Relaxed point defects in Fe3Ge (P63/mmc)

Each is one defect in a periodic cell, named by the atoms that it adds and removes. Nearby atoms may have rearranged, and its site needn't be the most stable one. Unless it was free, the lattice is the bulk crystal's, which may come from another functional.

One interstitial H atom (Fe36Ge12H, net moment 91.7 μB), relaxed in r2SCAN with the lattice free:
49
Lattice="0 0 8.4667 7.7706 4.4864 0 -7.7706 4.4864 0" pbc="T T T"
Fe -1.267 0.773 1.023
Fe 1.29 0.773 1.023
Ge -5.159 3.021 1.046
Ge 0.012 3.037 1.046
Ge 5.183 3.021 1.046
Fe -2.574 3.079 1.042
Fe 2.598 3.079 1.042
Fe -3.83 5.239 1.042
Fe -1.331 5.247 1.042
Fe 1.355 5.247 1.042
Fe 3.854 5.239 1.042
Fe 0.012 7.532 1.023
H 0.012 0.035 2.103
Ge -2.588 1.536 3.16
Fe 0.012 1.512 3.183
Ge 2.611 1.536 3.16
Fe -6.481 3.784 3.183
Fe -3.83 3.804 3.164
Fe -1.331 3.797 3.164
Fe 1.355 3.797 3.164
Fe 3.854 3.804 3.164
Fe 6.504 3.784 3.183
Fe -2.574 5.965 3.164
Ge 0.012 6.006 3.16
Fe 2.598 5.965 3.164
Fe -1.237 0.756 5.276
Fe 1.26 0.756 5.276
Ge -5.168 3.026 5.281
Ge 0.012 3.027 5.281
Ge 5.191 3.026 5.281
Fe -2.58 3.08 5.28
Fe 2.603 3.08 5.28
Fe -3.826 5.244 5.28
Fe -1.329 5.241 5.28
Fe 1.353 5.241 5.28
Fe 3.85 5.244 5.28
Fe 0.012 7.566 5.276
Ge -2.58 1.531 7.391
Fe 0.012 1.477 7.396
Ge 2.603 1.531 7.391
Fe -6.51 3.801 7.396
Fe -3.826 3.8 7.392
Fe -1.329 3.802 7.392
Fe 1.353 3.802 7.392
Fe 3.85 3.8 7.392
Fe 6.534 3.801 7.396
Fe -2.58 5.963 7.392
Ge 0.012 6.016 7.391
Fe 2.603 5.963 7.392
